Relaxed crystal structures

Ag2SO4 (Fddd), relaxed in r2SCAN+rVV10:
{"group": "Fddd", "origin": 2, "cell": {"a": 6.016, "b": 12.765, "c": 9.45}, "sites": [["Ag", "16g", 0.125, 0.125, 0.4678], ["S", "8a", 0.125, 0.125, 0.125], ["O", "32h", -0.0167, 0.0581, 0.2172]]}

Ag2S3O10 (C2), relaxed in r2SCAN+rVV10:
{"group": "C2", "cell": {"a": 6.949, "b": 6.842, "c": 8.448, "beta": 92.74}, "sites": [["Ag", "4c", 0.2207, 0.436, 0.321], ["S", "2a", 0, 0.0056, 0], ["S", "4c", 0.1965, 0.9386, 0.2931], ["O", "4c", 0.1672, 0.1088, -0.0448], ["O", "4c", 0.0571, 0.8517, 0.134], ["O", "4c", 0.3837, 0.9763, 0.2358], ["O", "4c", 0.0891, 0.1102, 0.3384], ["O", "4c", 0.1782, 0.7735, 0.3988]]}

Ag2S4O13 (C2), relaxed in r2SCAN+rVV10:
{"group": "C2", "cell": {"a": 7.561, "b": 6.714, "c": 10.799, "beta": 88.18}, "sites": [["Ag", "4c", 0.8134, 0.436, 0.3482], ["S", "4c", 0.9979, 0.0425, 0.1287], ["S", "4c", 0.8033, 0.9541, 0.3468], ["O", "2a", 0, 0.915, 0], ["O", "4c", 0.888, 0.2125, 0.1158], ["O", "4c", 0.1769, 0.0639, 0.1639], ["O", "4c", 0.9053, 0.8755, 0.2074], ["O", "4c", 0.63, 1.015, 0.3114], ["O", "4c", 0.9199, 0.1129, 0.384], ["O", "4c", 0.8161, 0.7731, 0.4179]]}

Ag2S4O13 (C2), relaxed in r2SCAN+rVV10:
{"group": "C2", "cell": {"a": 6.991, "b": 6.92, "c": 10.929, "beta": 103.39}, "sites": [["Ag", "4c", 0.2858, 0.53, 0.341], ["S", "4c", 0.1686, 0.1968, 0.1057], ["S", "4c", 0.3118, 0.0323, 0.3511], ["O", "2a", 0, 0.0921, 0], ["O", "4c", 0.0965, 0.3759, 0.142], ["O", "4c", 0.3466, 0.1888, 1.0659], ["O", "4c", 0.1539, 1.0339, 0.2046], ["O", "4c", 0.1745, 0.0435, 0.4308], ["O", "4c", 0.436, 0.2, 0.3503], ["O", "4c", 0.4118, 0.8502, 0.3507]]}

Ag2S4O13 (C2), relaxed in r2SCAN+rVV10:
{"group": "C2", "cell": {"a": 8.267, "b": 6.613, "c": 10.365, "beta": 112.87}, "sites": [["Ag", "4c", 0.1925, 0.53, 0.3146], ["S", "4c", -0.0486, 0.1241, 0.1214], ["S", "4c", 0.2986, 0.0421, 0.3401], ["O", "2a", 0, 0.0144, 0], ["O", "4c", 0.0033, 0.3305, 0.1319], ["O", "4c", -0.2246, 0.0696, 0.0954], ["O", "4c", 0.071, 0.997, 0.2479], ["O", "4c", 0.3492, 0.1652, 0.2479], ["O", "4c", 0.2956, 0.1448, 0.4626], ["O", "4c", 0.3599, 0.8364, 0.3595]]}

Ag2S4O13 (C2), relaxed in r2SCAN+rVV10:
{"group": "C2", "cell": {"a": 9.885, "b": 5.454, "c": 11.328, "beta": 104.18}, "sites": [["Ag", "4c", 0.8536, 0.066, 0.3465], ["S", "4c", 1.024, 0.2666, 0.1294], ["S", "4c", 0.1771, 0.0539, 0.3524], ["O", "2a", 0, 0.1242, 0], ["O", "4c", 0.1213, 0.4607, 0.1345], ["O", "4c", 0.8912, 0.3087, 0.1534], ["O", "4c", 0.0934, 1.0333, 0.2], ["O", "4c", 0.3129, 0.1492, 0.3519], ["O", "4c", 0.0873, 0.215, 0.4011], ["O", "4c", 0.1715, 0.7989, 0.3838]]}

Ag2S4O13 (P1), relaxed in r2SCAN+rVV10:
{"group": "P1", "cell": {"a": 5.197, "b": 5.239, "c": 9.614, "alpha": 100.66, "beta": 94.16, "gamma": 80.33}, "sites": [["Ag", "1a", 0.408, 0.674, 0.3107], ["Ag", "1a", 0.5231, 0.2275, 0.6151], ["S", "1a", 0.6774, 0.0587, 0.0902], ["S", "1a", -0.0473, 0.268, 0.3412], ["S", "1a", -0.082, 0.6291, 0.8886], ["S", "1a", 0.1114, 0.8379, 0.6573], ["O", "1a", -0.1987, -0.0497, -0.0603], ["O", "1a", 0.5568, 0.321, 0.0856], ["O", "1a", 0.5305, 0.8726, 0.1231], ["O", "1a", 0.9398, 0.052, 0.1835], ["O", "1a", -0.0011, 0.5075, 0.3017], ["O", "1a", 0.6959, 0.2845, 0.3959], ["O", "1a", 0.1668, 0.1201, 0.4108], ["O", "1a", 0.7114, 0.527, 0.803], ["O", "1a", 0.0293, 0.5238, 1.0082], ["O", "1a", 0.1422, 0.6671, 0.8017], ["O", "1a", 0.3056, 0.6647, 0.5699], ["O", "1a", 0.1829, 0.0862, 0.7261], ["O", "1a", 0.8433, 0.8393, 0.6071]]}
